Relaxed structures from a DFT study of an O vacancy holding one H in amorphous In-Ga oxide (In:Ga = 1:5)

They can include metastable forms and reference structures, such as a clean host or a free molecule. Learned potentials proposed many of the starting structures, and made any amorphous part.

A periodic cell (Ga60HIn12O107, charge +1), relaxed in r2SCAN:
180
Lattice="13.0556 0 0 0 13.0556 0 0 0 13.0556" pbc="T T T"
O 0.148 6.874 0.062
In 7.888 7.785 0.082
O 1.621 11.532 0.098
Ga 11.304 7.02 0.234
O 11.548 5.051 0.287
O 9.338 11.747 0.271
O 9.506 6.482 0.457
Ga 0.32 4.774 0.625
In 2.011 7.607 0.744
O 0.17 2.85 0.761
Ga 4.631 9.161 0.811
O 4.642 0.582 1.004
O 5.848 3.314 0.956
O 2.164 5.408 0.986
Ga 4.208 2.358 1.089
Ga 5.569 5.119 1.155
O 9.095 3.684 1.321
O 7.098 6.055 1.296
O 8.714 9.262 1.315
O 3.956 10.822 1.381
O 6.623 12.004 1.362
O 12.146 11.123 1.504
O 10.183 0.648 1.765
Ga 8.709 5.422 1.779
Ga 2.059 10.862 1.753
O 3.705 8.037 1.93
O 1.151 9.233 1.942
Ga 12.297 9.333 1.984
O 11.587 7.579 2.099
Ga 4.971 12.209 2.149
In 8.543 12.128 2.241
O 0.035 0.618 2.262
O 3.11 3.032 2.347
Ga 0.071 2.505 2.614
Ga 2.788 4.853 2.636
O 6.276 8.353 2.646
Ga 11.569 12.589 2.6
O 0.367 4.487 2.691
O 4.598 5.53 2.656
In 9.339 2.281 2.86
Ga 7.9 9.107 2.991
Ga 4.872 7.316 3.173
O 2.112 11.868 3.262
O 9.361 5.85 3.444
O 10.224 11.472 3.43
O 8.063 0.771 3.545
O 11.374 2.728 3.52
Ga 10.567 7.261 3.555
O 7.639 10.8 3.626
O 1.46 6.888 3.721
O 7.644 3.717 3.807
Ga 0.953 0.164 3.937
O 12.277 9.501 3.923
O 4.843 11.87 3.937
O 9.442 8.65 4.003
O 1.311 2.007 4.061
Ga 0.257 5.638 4.151
O 4.779 2.06 4.329
Ga 3.053 2.646 4.401
O 2.764 4.543 4.487
In 1.115 8.727 4.534
O 12.247 12.819 4.452
Ga 10.605 10.073 4.586
Ga 6.142 3.116 4.792
O 11.744 6.623 4.839
Ga 6.263 10.975 4.793
Ga 8.578 4.91 4.856
O 4.19 7.211 4.901
Ga 3.239 11.573 4.912
O 2.881 9.717 5.037
Ga 11.629 3.386 5.197
Ga 7.934 0.528 5.331
O 6.008 9.332 5.402
O 9.87 3.849 5.636
O 0.054 4.391 5.563
O 5.47 4.665 5.616
O 1.942 12.756 5.566
Ga 3.78 5.57 5.717
Ga 4.349 8.827 5.828
O 6.907 12.234 6.002
Ga 11.259 12.807 5.971
O 9.636 0.712 6.062
O 7.396 2.207 6.058
H 10.619 11.352 6.064
O 7.943 5.862 6.264
O 10.685 9.169 6.323
O 2.685 2.674 6.468
Ga 11.795 7.605 6.46
O 0.419 8.298 6.54
O 4.191 11.591 6.599
O 11.525 2.314 6.702
Ga 9.609 2.432 6.836
Ga 1.358 3.927 6.822
O 2.287 5.48 6.98
Ga 6.284 5.449 7.148
Ga 1.325 12.383 7.228
O 5.126 1.287 7.349
O 12.643 12.993 7.25
Ga 5.663 12.579 7.383
O 4.595 6.317 7.474
O 4.37 8.999 7.673
O 10.965 6.638 7.773
In 8.875 6.966 7.849
Ga 3.421 1.722 7.864
Ga 6.877 2.112 7.883
O 1.794 10.755 7.888
Ga 12.609 1.667 8.031
Ga 10.403 10.009 7.99
O 6.15 3.83 8.158
Ga 3.657 10.636 8.266
O 7.275 0.35 8.422
O 1.963 0.631 8.448
O 8.782 2.613 8.446
O 0.611 3.173 8.371
Ga 3.028 6.178 8.544
O 6.873 6.749 8.451
In 0.757 9.03 8.524
O 8.959 8.981 8.544
Ga 5.494 7.952 8.721
O 10.149 11.737 8.696
O 5.039 11.768 8.936
O 2.269 7.74 9.02
O 11.795 9.33 8.961
O 11.524 1.175 9.378
Ga 8.584 12.596 9.396
O 9.269 5.707 9.48
O 4.006 2.332 9.553
Ga 4.991 3.919 9.592
O 0.122 5.817 9.572
Ga 11.202 5.891 9.569
O 3.445 4.889 9.812
O 6.347 9.228 9.826
Ga 0.2 3.919 10.131
O 11.384 4.052 10.066
Ga 8.157 9.426 10.13
O 3.342 10.142 10.117
Ga 11.328 12.469 10.138
In 10.037 2.469 10.178
O 4.518 7.387 10.212
Ga 1.317 0.496 10.257
Ga 5.908 10.982 10.318
O 7.76 11.263 10.314
O 0.152 12.155 10.375
Ga 7.902 5.231 10.572
Ga 2.928 8.393 10.721
O 9.572 0.375 10.75
O 6.359 4.126 10.804
O 0.548 8.73 10.782
O 0.567 2.069 10.936
Ga 11.732 9.011 10.872
O 2.88 0.132 11.147
O 11.401 7.13 11.071
Ga 4.046 1.523 11.227
Ga 0.454 6.766 11.188
O 11.133 10.792 11.266
O 7.273 6.714 11.391
O 5.819 1.243 11.578
O 8.798 3.881 11.587
O 2.295 6.883 11.672
Ga 5.501 7.052 11.689
O 8.983 8.978 11.661
O 0.859 4.616 11.758
In 3.271 11.245 11.931
O 5.362 11.576 11.947
In 2.947 4.845 11.961
O 10.726 2.33 12.308
O 11.762 0.161 12.428
O 3.546 2.841 12.431
In 7.062 2.796 12.365
Ga 12.562 1.825 12.47
In 12.742 11.411 12.539
O 3.198 9.128 12.551
O 4.712 5.746 12.703
Ga 9.826 0.449 12.825
O 5.922 8.512 12.782
Ga 10.19 3.984 12.884
Ga 9.821 10.058 12.939
Ga 6.308 13.005 12.878
O 7.973 1.031 13.035
O 11.421 9.008 13.042

A periodic cell (Ga60HIn12O107, charge +1), relaxed in HSE06:
180
Lattice="13.0556 0 0 0 13.0556 0 0 0 13.0556" pbc="T T T"
O 0.153 6.864 0.082
In 7.881 7.777 0.101
O 1.618 11.54 0.075
Ga 11.312 7.039 0.24
O 11.541 5.062 0.255
O 9.351 11.734 0.285
O 9.525 6.522 0.502
Ga 0.304 4.781 0.644
Ga 4.578 9.179 0.737
O 0.151 2.856 0.768
In 2.015 7.595 0.76
O 5.847 3.288 0.92
O 4.638 0.57 0.994
O 2.159 5.41 1.018
Ga 4.21 2.343 1.062
Ga 5.587 5.092 1.117
O 7.137 5.972 1.186
O 8.716 9.254 1.323
O 9.153 3.691 1.365
O 3.959 10.819 1.38
O 6.627 12.023 1.356
O 12.142 11.104 1.504
Ga 2.068 10.875 1.729
O 10.167 0.638 1.763
Ga 8.732 5.427 1.786
O 3.763 8.027 1.905
O 1.178 9.242 1.891
Ga 12.353 9.35 2.047
O 11.589 7.64 2.105
Ga 4.974 12.202 2.138
In 8.544 12.119 2.241
O 0.016 0.62 2.261
O 3.141 3.023 2.335
Ga 0.047 2.508 2.618
Ga 2.873 4.835 2.613
O 4.647 5.521 2.63
Ga 11.56 12.585 2.593
O 0.279 4.496 2.686
O 6.445 8.149 2.732
In 9.352 2.266 2.866
Ga 7.951 9.09 3.022
Ga 4.92 7.303 3.165
O 2.112 11.873 3.243
O 10.228 11.466 3.431
O 11.363 2.699 3.548
O 9.352 5.878 3.456
O 8.085 0.767 3.553
Ga 10.583 7.268 3.56
O 7.62 10.789 3.6
O 7.643 3.726 3.826
O 1.434 6.923 3.754
Ga 0.95 0.162 3.919
O 4.837 11.867 3.925
O 1.32 2.003 4.03
O 9.498 8.674 4.025
O 12.338 9.54 3.965
Ga 0.266 5.636 4.144
O 4.774 2.079 4.352
Ga 3.046 2.65 4.403
O 12.247 12.815 4.443
O 2.773 4.554 4.457
In 1.116 8.714 4.637
Ga 10.648 10.093 4.607
Ga 6.141 3.131 4.798
O 11.751 6.637 4.848
Ga 6.263 10.988 4.781
Ga 8.573 4.926 4.862
O 4.192 7.212 4.881
Ga 3.233 11.571 4.902
O 2.876 9.718 5.053
Ga 11.617 3.4 5.204
Ga 7.939 0.536 5.337
O 5.994 9.354 5.389
O 1.929 12.742 5.55
O 9.863 3.862 5.641
O 0.057 4.384 5.552
O 5.464 4.675 5.62
Ga 3.779 5.577 5.708
Ga 4.352 8.822 5.818
O 6.897 12.248 5.991
Ga 11.261 12.821 5.957
O 9.639 0.724 6.064
O 7.393 2.207 6.063
H 10.616 11.365 6.062
O 7.943 5.86 6.283
O 10.718 9.191 6.346
O 2.67 2.674 6.461
Ga 11.779 7.6 6.481
O 0.406 8.275 6.596
O 4.178 11.604 6.594
O 11.51 2.34 6.712
Ga 9.6 2.445 6.838
Ga 1.347 3.925 6.826
O 2.293 5.465 6.973
Ga 6.274 5.457 7.149
Ga 1.32 12.392 7.217
O 12.645 13.019 7.23
O 5.122 1.285 7.37
Ga 5.654 12.58 7.377
O 4.583 6.32 7.465
O 4.365 8.999 7.662
O 10.942 6.638 7.787
Ga 3.417 1.73 7.858
Ga 6.877 2.11 7.885
In 8.857 6.952 7.88
O 1.776 10.757 7.873
Ga 12.589 1.679 8.027
Ga 10.409 9.99 8.02
O 6.149 3.832 8.154
Ga 3.643 10.634 8.247
O 7.278 0.348 8.417
O 1.966 0.632 8.439
O 0.605 3.169 8.37
O 6.852 6.769 8.437
O 8.785 2.602 8.453
Ga 3.026 6.176 8.535
In 0.754 9.041 8.554
O 8.96 8.966 8.562
Ga 5.482 7.969 8.73
O 10.148 11.726 8.693
O 5.034 11.751 8.92
O 2.258 7.729 9.018
O 11.799 9.325 8.994
O 11.522 1.167 9.374
Ga 8.588 12.595 9.388
O 3.994 2.356 9.544
O 9.259 5.703 9.501
Ga 4.998 3.93 9.59
O 0.121 5.799 9.587
Ga 11.2 5.888 9.578
O 3.467 4.913 9.819
O 6.34 9.243 9.824
Ga 0.189 3.918 10.14
O 11.377 4.043 10.051
Ga 8.146 9.428 10.136
O 3.293 10.142 10.093
Ga 11.327 12.455 10.127
Ga 1.303 0.515 10.243
In 10.046 2.459 10.177
O 4.513 7.417 10.226
Ga 5.911 10.995 10.307
O 7.755 11.267 10.3
O 0.147 12.178 10.378
Ga 7.911 5.229 10.611
O 9.582 0.367 10.74
Ga 2.899 8.388 10.714
O 6.373 4.113 10.795
O 0.56 8.714 10.785
O 0.552 2.077 10.937
Ga 11.744 9.007 10.91
O 2.867 0.152 11.128
O 11.418 7.116 11.066
Ga 4.033 1.538 11.21
Ga 0.447 6.753 11.202
O 11.155 10.81 11.263
O 7.267 6.721 11.391
O 5.796 1.237 11.571
O 8.793 3.876 11.618
O 2.291 6.883 11.695
Ga 5.498 7.047 11.691
O 8.943 8.99 11.677
O 0.862 4.613 11.77
In 3.237 11.261 11.874
O 5.332 11.572 11.931
In 2.936 4.849 11.959
O 10.723 2.327 12.293
In 7.057 2.774 12.338
O 3.535 2.845 12.42
O 11.762 0.171 12.463
Ga 12.556 1.83 12.475
O 3.165 9.15 12.527
In 12.731 11.43 12.549
O 4.708 5.726 12.684
Ga 9.82 0.43 12.818
O 5.913 8.49 12.807
Ga 10.197 3.966 12.896
Ga 6.288 13.001 12.867
O 7.966 1.016 12.99
O 11.406 8.992 12.975
Ga 9.81 10.037 12.954

A periodic cell (Ga60HIn12O107, net moment 1 μB), relaxed in r2SCAN:
180
Lattice="13.0556 0 0 0 13.0556 0 0 0 13.0556" pbc="T T T"
Ga 9.842 9.96 0.049
O 0.097 6.914 0.135
O 11.542 5.034 0.192
In 7.84 7.739 0.286
O 9.381 11.726 0.257
Ga 0.341 4.779 0.555
O 0.238 2.877 0.686
Ga 11.316 6.88 0.715
Ga 4.543 9.233 0.744
In 2.001 7.619 0.797
O 11.182 8.792 0.848
O 2.182 5.435 0.921
O 9.476 6.506 0.864
O 4.553 0.574 0.975
O 5.74 3.265 0.951
Ga 4.092 2.345 1.065
Ga 5.444 5.066 1.163
O 7.048 5.858 1.214
O 9.068 3.656 1.407
O 8.504 9.398 1.386
O 3.895 10.874 1.356
O 6.577 12.041 1.382
O 12.396 11.278 1.484
O 10.168 0.649 1.738
Ga 1.973 10.987 1.677
O 3.74 8.086 1.926
O 1.174 9.304 1.908
Ga 8.563 5.323 2.018
Ga 12.36 9.535 2.037
Ga 4.915 12.237 2.148
In 8.533 12.075 2.201
O 0.097 0.689 2.252
O 3.006 3.025 2.326
Ga 0.161 2.549 2.546
Ga 11.605 12.67 2.488
O 0.529 4.504 2.614
O 4.475 5.517 2.64
O 11.73 6.642 2.555
Ga 2.601 4.847 2.653
O 6.446 8.04 2.722
In 9.368 2.227 2.892
Ga 4.866 7.275 3.15
Ga 7.834 9.115 3.1
O 2.135 11.942 3.227
O 10.3 11.393 3.262
O 11.421 2.806 3.362
O 8.176 0.68 3.619
O 9.175 5.758 3.69
O 1.379 6.946 3.699
Ga 10.418 7.136 3.716
O 7.649 10.835 3.692
Ga 12.984 5.859 3.844
Ga 0.966 0.213 3.932
O 7.695 3.596 3.882
O 12.181 9.279 3.857
O 4.85 11.914 3.94
O 9.421 8.634 4
O 1.284 2.052 4.091
O 4.743 2.053 4.264
Ga 3.038 2.671 4.401
O 12.237 12.808 4.376
O 2.79 4.552 4.508
Ga 10.581 10.056 4.528
In 1.112 8.745 4.634
Ga 6.114 3.057 4.814
Ga 6.261 11.054 4.849
O 4.208 7.236 4.887
Ga 3.247 11.616 4.898
O 2.917 9.739 5.041
Ga 11.768 3.309 5.068
Ga 8.673 4.626 5.083
O 11.54 6.619 5.075
O 0.019 4.53 5.345
O 6.044 9.354 5.324
Ga 7.988 0.542 5.407
H 0.378 10.558 5.539
O 5.503 4.644 5.616
O 1.907 12.773 5.601
Ga 3.831 5.594 5.686
O 10.035 3.55 5.752
Ga 4.398 8.854 5.803
Ga 11.15 12.478 5.787
O 7.294 2.148 6.053
O 6.92 12.267 6.084
O 9.701 0.549 6.182
O 10.662 9.284 6.336
O 11.994 2.014 6.376
O 2.596 2.766 6.425
O 8.038 5.643 6.447
Ga 11.743 7.664 6.545
Ga 1.34 4.151 6.582
O 0.407 8.216 6.617
Ga 0.902 11.597 6.608
O 4.235 11.553 6.559
O 2.303 5.64 6.895
Ga 10.173 2.137 7.067
Ga 6.303 5.403 7.178
O 4.966 1.299 7.309
O 12.372 12.361 7.27
Ga 5.611 12.666 7.392
O 4.634 6.272 7.463
O 4.426 9.007 7.657
Ga 3.276 1.748 7.797
Ga 0.002 1.822 7.865
Ga 7.084 2.175 7.895
O 10.917 6.815 7.932
In 8.838 6.94 7.951
Ga 10.311 9.999 8.005
O 1.797 10.737 7.952
O 0.589 3.534 8.232
O 6.214 3.797 8.2
Ga 3.661 10.65 8.227
O 1.59 0.922 8.357
O 8.954 2.582 8.373
O 7.231 0.43 8.514
Ga 3.06 6.168 8.501
O 6.851 6.775 8.465
In 0.8 8.972 8.541
O 8.976 8.96 8.709
O 10.026 11.753 8.653
O 11.468 1.351 8.796
Ga 5.506 7.992 8.765
O 11.842 9.591 8.933
O 5.035 11.781 8.925
O 2.342 7.729 9.018
Ga 11.669 12.537 9.043
O 3.909 2.34 9.514
Ga 8.558 12.688 9.516
Ga 4.98 3.866 9.576
O 9.227 5.672 9.559
O 0.076 5.947 9.596
Ga 11.155 5.952 9.641
O 3.47 4.905 9.788
O 6.369 9.257 9.874
Ga 0.194 4.048 10.037
O 11.383 4.102 10.013
O 3.361 10.126 10.084
Ga 1.234 0.57 10.173
In 10.077 2.533 10.197
O 13.04 12.258 10.238
O 4.548 7.404 10.255
Ga 8.163 9.428 10.304
Ga 5.92 11.015 10.305
O 7.775 11.294 10.385
O 9.511 0.59 10.743
Ga 7.858 5.236 10.664
Ga 2.94 8.381 10.723
O 0.552 8.735 10.734
Ga 11.74 8.966 10.709
O 0.393 2.112 10.802
O 6.317 4.116 10.826
O 2.809 0.141 10.983
O 11.359 7.202 11.071
Ga 3.984 1.535 11.183
Ga 0.395 6.806 11.255
O 7.291 6.737 11.481
O 5.747 1.25 11.576
O 8.744 3.904 11.674
O 0.851 4.653 11.7
O 2.251 6.919 11.699
Ga 5.519 7.069 11.739
O 11.186 10.371 11.694
O 8.927 8.918 11.837
In 3.246 11.275 11.844
In 2.94 4.88 11.916
O 5.327 11.589 11.931
O 10.712 2.396 12.303
Ga 12.525 1.892 12.434
O 3.443 2.828 12.395
In 7.016 2.783 12.393
In 12.71 11.536 12.404
O 3.143 9.17 12.524
O 11.769 0.245 12.588
O 4.689 5.742 12.681
Ga 9.816 0.429 12.752
O 5.898 8.516 12.854
Ga 6.256 13.016 12.881
O 7.929 1.006 13.034
Ga 10.12 3.99 12.976
O 1.605 11.62 13.031

A periodic cell (Ga60HIn12O107, net moment 1 μB), relaxed in HSE06:
180
Lattice="13.0556 0 0 0 13.0556 0 0 0 13.0556" pbc="T T T"
Ga 9.853 9.954 0.048
O 0.091 6.924 0.099
O 11.58 5.009 0.197
In 7.893 7.712 0.189
O 9.376 11.71 0.288
Ga 0.366 4.75 0.546
O 0.252 2.856 0.698
O 9.484 6.411 0.746
Ga 11.327 6.853 0.708
In 1.985 7.637 0.725
Ga 4.617 9.18 0.826
O 5.791 3.311 0.934
O 2.171 5.437 0.911
O 11.155 8.758 0.869
O 4.605 0.586 1.009
Ga 4.149 2.361 1.062
Ga 5.487 5.107 1.171
O 8.502 9.316 1.35
O 9.075 3.669 1.417
O 7.025 6.018 1.404
O 3.935 10.845 1.365
O 6.596 12.031 1.384
O 12.313 11.267 1.476
O 10.16 0.65 1.749
Ga 2.026 10.94 1.673
O 1.147 9.304 1.842
O 3.646 8.055 1.898
Ga 8.578 5.337 2.006
Ga 12.353 9.528 2.025
In 8.534 12.115 2.222
Ga 4.94 12.215 2.156
O 0.081 0.675 2.258
O 3.057 3.031 2.318
Ga 11.593 12.665 2.509
Ga 0.162 2.537 2.554
O 0.547 4.5 2.621
Ga 2.618 4.828 2.63
O 4.473 5.538 2.624
O 11.705 6.612 2.553
O 6.144 8.411 2.675
In 9.376 2.239 2.89
Ga 7.77 9.135 3.032
Ga 4.778 7.304 3.138
O 2.138 11.912 3.215
O 10.271 11.435 3.324
O 11.428 2.794 3.38
O 8.18 0.711 3.623
O 9.17 5.779 3.678
Ga 10.417 7.153 3.719
O 7.651 10.84 3.679
Ga 12.984 5.861 3.842
O 1.34 6.983 3.769
O 12.145 9.269 3.842
Ga 0.974 0.191 3.913
O 7.702 3.599 3.897
O 4.857 11.887 3.944
O 9.364 8.626 3.956
O 1.316 2.028 4.057
O 4.748 2.067 4.289
Ga 3.045 2.68 4.404
O 12.248 12.806 4.389
O 2.804 4.558 4.494
Ga 10.536 10.031 4.506
In 1.075 8.758 4.698
Ga 6.122 3.066 4.823
O 4.223 7.239 4.899
Ga 6.276 11.037 4.853
Ga 3.25 11.593 4.892
O 2.917 9.721 5.044
Ga 11.768 3.314 5.079
Ga 8.671 4.652 5.072
O 11.528 6.628 5.075
Ga 7.983 0.549 5.407
O 0.019 4.528 5.35
O 6.075 9.37 5.425
H 0.369 10.548 5.517
O 5.509 4.651 5.614
O 1.905 12.744 5.581
O 10.031 3.571 5.737
Ga 3.832 5.595 5.686
Ga 4.41 8.858 5.811
Ga 11.146 12.476 5.785
O 7.295 2.148 6.063
O 6.908 12.282 6.072
O 9.701 0.562 6.169
O 10.637 9.276 6.317
O 11.974 2.047 6.418
O 2.573 2.764 6.426
O 8.039 5.656 6.443
Ga 1.331 4.156 6.6
Ga 11.719 7.662 6.55
O 4.221 11.548 6.561
Ga 0.9 11.593 6.602
O 0.373 8.225 6.655
O 2.316 5.625 6.908
Ga 10.147 2.161 7.034
Ga 6.304 5.41 7.171
O 4.938 1.289 7.32
O 12.374 12.345 7.264
Ga 5.592 12.667 7.376
O 4.636 6.263 7.454
O 4.404 8.996 7.667
Ga 3.258 1.752 7.8
Ga 13.045 1.832 7.901
Ga 7.108 2.183 7.901
O 10.899 6.809 7.932
O 1.791 10.719 7.933
In 8.831 6.942 7.957
Ga 10.311 10.007 7.985
O 6.221 3.796 8.192
Ga 3.656 10.646 8.224
O 0.592 3.536 8.252
O 1.58 0.929 8.375
O 8.98 2.575 8.38
O 6.847 6.8 8.438
O 7.238 0.444 8.511
Ga 3.081 6.172 8.506
In 0.803 8.974 8.559
O 8.974 8.97 8.684
O 10.039 11.755 8.659
O 11.498 1.318 8.841
Ga 5.521 8.018 8.761
O 11.832 9.6 8.929
O 5.042 11.767 8.909
O 2.334 7.716 9.03
Ga 11.698 12.509 9.043
O 3.901 2.343 9.519
O 9.218 5.663 9.547
Ga 8.57 12.704 9.503
Ga 4.988 3.853 9.569
O 0.061 5.932 9.614
Ga 11.147 5.946 9.639
O 3.506 4.918 9.8
O 6.377 9.275 9.875
O 11.381 4.095 10.016
Ga 0.19 4.045 10.056
O 3.333 10.135 10.078
Ga 1.238 0.56 10.191
In 10.117 2.504 10.2
O 4.565 7.417 10.243
Ga 8.174 9.461 10.27
Ga 5.931 11.036 10.298
O -0.001 12.242 10.254
O 7.781 11.311 10.361
Ga 7.869 5.194 10.653
Ga 2.966 8.384 10.719
O 0.537 8.726 10.719
Ga 11.731 8.969 10.702
O 9.487 0.601 10.756
O 0.395 2.098 10.823
O 6.341 4.071 10.801
O 2.81 0.136 11.011
O 11.342 7.209 11.045
Ga 3.981 1.532 11.186
Ga 0.395 6.817 11.238
O 7.278 6.676 11.482
O 5.741 1.245 11.59
O 8.746 3.891 11.687
O 0.887 4.63 11.698
O 2.254 6.922 11.685
Ga 5.516 7.071 11.732
O 11.222 10.356 11.73
O 8.946 8.939 11.794
In 2.959 4.882 11.922
In 3.261 11.247 11.855
O 5.331 11.603 11.919
O 10.717 2.407 12.311
Ga 12.518 1.889 12.446
O 3.483 2.836 12.402
In 7.025 2.758 12.372
In 12.718 11.55 12.435
O 3.218 9.157 12.52
O 11.754 0.244 12.577
O 4.717 5.73 12.678
Ga 9.806 0.41 12.758
O 5.925 8.483 12.85
Ga 6.253 13.012 12.894
O 7.925 0.996 13.036
Ga 10.125 4.008 12.978
O 1.617 11.581 13.04

A periodic cell (Ga60HIn12O107, charge -1), relaxed in r2SCAN:
180
Lattice="13.0556 0 0 0 13.0556 0 0 0 13.0556" pbc="T T T"
O 0.082 6.944 0.127
Ga 9.812 9.969 0.051
O 11.534 5.059 0.201
O 9.345 11.74 0.181
In 7.795 7.758 0.323
Ga 0.331 4.788 0.564
O 0.219 2.886 0.69
Ga 11.312 6.923 0.726
Ga 4.483 9.256 0.761
O 2.165 5.472 0.942
O 9.474 6.564 0.878
In 1.953 7.654 0.859
O 11.17 8.85 0.855
O 4.532 0.593 0.959
O 5.734 3.271 0.964
Ga 4.08 2.362 1.075
Ga 5.451 5.072 1.184
O 7.069 5.834 1.202
O 3.816 10.911 1.303
O 9.107 3.674 1.429
O 8.454 9.442 1.384
O 6.565 12.067 1.398
O 12.652 11.317 1.504
O 10.18 0.653 1.709
Ga 1.738 11.06 1.672
Ga 8.598 5.349 2.02
O 3.726 8.112 1.97
O 1.112 9.295 2.017
Ga 12.231 9.629 2.127
Ga 4.864 12.23 2.109
O 0.1 0.714 2.248
In 8.568 12.043 2.164
O 2.995 3.063 2.329
Ga 11.624 12.665 2.459
Ga 0.164 2.561 2.552
O 0.515 4.51 2.617
O 11.727 6.681 2.556
Ga 2.591 4.894 2.679
O 4.48 5.542 2.652
O 6.481 8.015 2.719
In 9.399 2.221 2.899
O 10.424 11.187 2.905
Ga 7.838 9.133 3.118
Ga 4.88 7.297 3.166
O 2.095 11.973 3.225
O 11.435 2.828 3.365
O 8.258 0.645 3.632
O 9.184 5.798 3.696
O 1.397 6.909 3.669
Ga 10.433 7.197 3.741
O 7.693 10.865 3.708
Ga 12.97 5.86 3.842
O 7.702 3.6 3.886
O 12.118 9.247 3.926
O 4.822 11.921 3.909
Ga 0.907 0.226 3.966
O 9.415 8.677 4.011
O 1.282 2.062 4.099
O 4.747 2.08 4.256
Ga 3.036 2.683 4.399
O 12.162 12.833 4.36
O 2.808 4.562 4.523
In 1.096 8.747 4.55
Ga 10.527 10.156 4.601
Ga 6.126 3.063 4.824
Ga 6.253 11.089 4.807
O 4.226 7.241 4.909
Ga 3.217 11.62 4.873
O 2.894 9.74 5.023
Ga 11.786 3.324 5.074
Ga 8.698 4.636 5.07
O 11.541 6.556 5.063
O 6.014 9.381 5.247
Ga 8.028 0.531 5.42
O 0.049 4.532 5.356
H 0.381 10.547 5.521
O 5.518 4.65 5.639
O 1.886 12.775 5.608
O 10.038 3.528 5.724
Ga 3.848 5.599 5.707
Ga 11.054 12.253 5.742
Ga 4.385 8.885 5.791
O 7.3 2.135 6.05
O 6.906 12.279 6.064
O 9.725 0.518 6.2
O 12.026 2.066 6.402
O 2.595 2.763 6.43
O 10.535 9.029 6.414
O 8.068 5.63 6.454
O 4.221 11.547 6.537
Ga 1.348 4.149 6.606
Ga 11.753 7.586 6.552
O 0.411 8.185 6.575
Ga 0.884 11.583 6.6
O 2.331 5.628 6.923
Ga 10.208 2.102 7.04
Ga 6.336 5.407 7.194
O 12.355 12.342 7.229
O 4.947 1.295 7.287
Ga 5.597 12.671 7.365
O 4.659 6.273 7.501
O 4.446 9.016 7.646
Ga 3.273 1.742 7.801
Ga 0.015 1.817 7.881
Ga 7.14 2.182 7.895
O 10.967 6.676 7.935
In 8.894 6.939 7.943
O 1.799 10.723 7.943
Ga 10.309 9.945 7.984
O 6.242 3.79 8.209
Ga 3.66 10.649 8.226
O 0.621 3.524 8.268
O 1.598 0.91 8.366
O 8.997 2.585 8.352
O 6.888 6.797 8.447
O 7.245 0.434 8.504
Ga 3.078 6.165 8.531
In 0.801 8.946 8.495
O 10.03 11.71 8.651
O 11.489 1.322 8.806
Ga 5.511 7.977 8.758
O 9.021 8.914 8.79
O 11.865 9.601 8.91
O 5.04 11.783 8.902
O 2.354 7.737 9.01
Ga 11.685 12.496 8.987
O 3.926 2.337 9.515
Ga 8.571 12.669 9.498
Ga 4.997 3.86 9.58
O 9.23 5.67 9.58
O 0.1 5.929 9.625
Ga 11.167 5.922 9.662
O 3.485 4.896 9.808
O 6.362 9.252 9.873
Ga 0.217 4.036 10.066
O 11.404 4.084 10.053
O 3.392 10.134 10.099
Ga 1.245 0.548 10.18
In 10.097 2.515 10.182
O 13.045 12.241 10.211
O 4.541 7.406 10.254
Ga 8.152 9.414 10.326
Ga 5.916 11.014 10.288
O 7.772 11.285 10.364
O 9.489 0.596 10.735
Ga 7.867 5.257 10.693
Ga 2.922 8.392 10.728
O 0.559 8.739 10.714
Ga 11.743 8.964 10.677
O 0.41 2.089 10.823
O 6.324 4.13 10.835
O 2.832 0.137 10.977
O 11.362 7.208 11.059
Ga 3.986 1.542 11.192
Ga 0.4 6.822 11.261
O 7.271 6.756 11.497
O 5.752 1.268 11.583
O 8.75 3.914 11.695
O 0.861 4.637 11.73
O 2.247 6.917 11.698
Ga 5.497 7.082 11.75
O 11.168 10.356 11.672
In 2.941 4.895 11.939
O 8.896 8.912 11.869
In 3.278 11.277 11.883
O 5.355 11.605 11.921
O 10.719 2.38 12.302
In 12.708 11.512 12.335
Ga 12.535 1.867 12.45
O 3.441 2.839 12.4
In 7.014 2.803 12.405
O 3.094 9.156 12.536
O 11.774 0.219 12.592
Ga 9.813 0.443 12.737
O 4.692 5.744 12.701
O 5.847 8.526 12.879
Ga 6.271 13.031 12.884
O 7.93 1.029 13.042
Ga 10.139 3.979 12.978
O 1.591 11.63 12.961
